Relaxed structures from a DFT study of the Σ9 (114)[1-10] symmetric tilt grain boundary in fcc Al

They can include metastable forms and reference structures, such as a clean host or a free molecule. Learned potentials proposed many of the starting structures, and made any amorphous part.

The cleaved cell (Al60), relaxed in r2SCAN:
60
Lattice="2.8246 0 0 0 11.984 0 0 0 42.0251" pbc="T T F"
Al 0.002 2.963 6.597
Al 1.415 0.483 7.116
Al 1.415 5.172 7.796
Al 0.002 10.148 8.196
Al 1.415 2.607 8.94
Al 0.002 7.353 8.987
Al 1.415 0.007 9.803
Al 0.002 4.686 10.21
Al 1.415 9.322 10.553
Al 0.002 2.02 11.233
Al 1.415 6.704 11.487
Al 0.002 11.327 12.09
Al 1.415 4.041 12.569
Al 0.002 8.68 12.943
Al 1.415 1.349 13.557
Al 0.002 6.023 13.918
Al 1.415 10.676 14.415
Al 0.002 3.339 14.942
Al 1.415 8.014 15.294
Al 0.002 0.689 15.919
Al 1.415 5.323 16.331
Al 0.002 10.037 16.74
Al 1.415 2.651 17.349
Al 0.002 7.356 17.622
Al 1.415 0.041 18.317
Al 0.002 4.599 18.737
Al 1.415 9.418 19.003
Al 0.002 1.915 19.817
Al 1.415 6.691 19.876
Al 1.415 4.068 21.187
Al 0.002 8.825 21.204
Al 1.415 11.517 21.201
Al 1.415 6.684 22.494
Al 0.002 1.903 22.579
Al 1.415 9.421 23.392
Al 0.002 4.586 23.63
Al 1.415 0.026 24.096
Al 0.002 7.343 24.752
Al 1.415 2.637 25.029
Al 0.002 10.039 25.671
Al 1.415 5.302 26.024
Al 0.002 0.68 26.516
Al 1.415 8.008 27.067
Al 0.002 3.317 27.435
Al 1.415 10.708 28.015
Al 0.002 5.983 28.395
Al 1.415 1.353 28.899
Al 0.002 8.688 29.38
Al 1.415 3.995 29.819
Al 0.002 11.365 30.398
Al 1.415 6.659 30.748
Al 0.002 2.002 31.289
Al 1.415 9.329 31.715
Al 0.002 4.64 32.188
Al 1.415 0 32.838
Al 0.002 7.274 33.075
Al 1.415 2.648 33.646
Al 0.002 9.913 34.085
Al 1.415 5.289 34.558
Al 1.415 7.919 35.428
